Relaxed point defects in Nb2C (Pnma)

Each is one defect in a periodic cell, named by the atoms that it adds and removes. Nearby atoms may have rearranged, and its site needn't be the most stable one. Unless it was free, the lattice is the bulk crystal's, which may come from another functional.

One interstitial H atom (C8HNb16), relaxed in r2SCAN with the lattice free:
25
Lattice="-10.9802 0 -5.0001 10.9789 -3.095 0.0028 -21.9579 0 -0.0057" pbc="T T T"
C -17.855 -2.357 -5
C -6.876 -2.363 -4.997
Nb -24.208 -0.813 -3.875
Nb -13.232 -0.813 -3.876
Nb -21.478 -2.362 -3.786
Nb -15.965 -2.386 -3.844
Nb -10.499 -2.358 -3.784
Nb -4.986 -2.335 -3.841
Nb -18.766 -0.813 -3.75
Nb -7.751 -0.813 -3.727
H -16.934 -0.813 -3.115
C -12.362 -2.359 -2.602
C -1.384 -2.361 -2.599
C -20.619 -0.813 -2.511
C -9.641 -0.813 -2.511
Nb -14.247 -2.363 -1.381
Nb -3.268 -2.358 -1.378
Nb -11.503 -0.813 -1.328
Nb -6.009 -0.813 -1.286
Nb -0.521 -0.813 -1.327
Nb -8.765 -2.358 -1.237
Nb 2.213 -2.363 -1.234
Nb -16.999 -0.813 -1.234
C -15.1 -0.813 -0.126
C -4.139 -0.813 -0.105
